Relaxed surfaces of Na2O6Zr9N6 (C2/m)

Miller indices refer to the conventional cell with roughly a = 5.6 Å, b = 9.7 Å, c = 11.0 Å, beta = 99.7°. A slab's termination, or an adsorbate's site, needn't be the most stable one. Unless it was free, the lattice is the bulk crystal's, which may come from another functional.

A (001) slab (6 N, 2 Na, 6 O and 9 Zr atoms), relaxed in r2SCAN:
23
Lattice="5.5995 0 0 -2.7996 4.8494 0 0 0 25.8318" pbc="T T F"
Na -0.002 3.236 7.655
O 0.906 1.665 9.176
O -1.813 3.233 9.177
O 0.907 4.803 9.177
Zr 1.856 0.019 10.301
Zr 4.656 1.597 10.295
Zr 1.889 3.233 10.294
N 0 0 11.523
N 2.8 1.617 11.523
N 0.001 3.233 11.516
Zr 3.737 0.002 12.916
Zr 0.934 1.617 12.916
Zr 3.73 3.232 12.916
N 1.867 0.001 14.316
N -0.933 1.617 14.309
N 1.867 3.234 14.309
Zr 5.577 0.001 15.538
Zr 2.811 1.637 15.537
Zr 0.011 3.215 15.531
O 3.68 0.001 16.655
O 0.961 1.569 16.656
O -1.84 3.28 16.655
Na -0.931 4.848 18.177

A (001) slab with CO added as an adsorbate (1 C, 6 N, 2 Na, 7 O and 9 Zr atoms), relaxed in r2SCAN with the first 16 atoms held:
25
Lattice="5.5995 0 0 -2.7996 4.8494 0 0 0 25.8318" pbc="T T F"
Na -0.002 3.236 6.405
O 0.906 1.665 7.926
O -1.813 3.233 7.927
O 0.907 4.803 7.927
Zr 4.656 1.597 9.045
Zr 1.889 3.233 9.044
Zr 1.856 0.019 9.051
N 0 0 10.273
N 2.8 1.617 10.273
N 0.001 3.233 10.266
Zr 3.737 0.002 11.666
Zr 0.934 1.617 11.666
Zr 3.73 3.232 11.666
N 1.867 0.001 13.066
N -0.933 1.617 13.059
N 1.867 3.234 13.059
Zr 5.581 0 14.287
Zr 2.81 1.633 14.287
Zr 0.009 3.218 14.266
O 0.957 1.575 15.39
O -1.842 3.274 15.391
O 0.887 4.849 15.391
Na -0.898 4.786 16.979
C 0.738 1.941 18.142
O 0.164 2.927 18.237

A (001) slab with CO added as an adsorbate (1 C, 6 N, 2 Na, 7 O and 9 Zr atoms), relaxed in r2SCAN with the first 16 atoms held:
25
Lattice="5.5995 0 0 -2.7996 4.8494 0 0 0 25.8318" pbc="T T F"
Na -0.002 3.236 6.405
O 0.906 1.665 7.926
O -1.813 3.233 7.927
O 0.907 4.803 7.927
Zr 4.656 1.597 9.045
Zr 1.889 3.233 9.044
Zr 1.856 0.019 9.051
N 0 0 10.273
N 2.8 1.617 10.273
N 0.001 3.233 10.266
Zr 3.737 0.002 11.666
Zr 0.934 1.617 11.666
Zr 3.73 3.232 11.666
N 1.867 0.001 13.066
N -0.933 1.617 13.059
N 1.867 3.234 13.059
Zr 5.58 0.001 14.282
Zr 2.809 1.634 14.281
Zr 0.01 3.217 14.274
O 3.683 0.001 15.389
O 0.96 1.572 15.389
O -1.842 3.278 15.389
Na -0.932 4.848 16.952
C 1.838 0.109 19.508
O 1.825 0.157 20.644
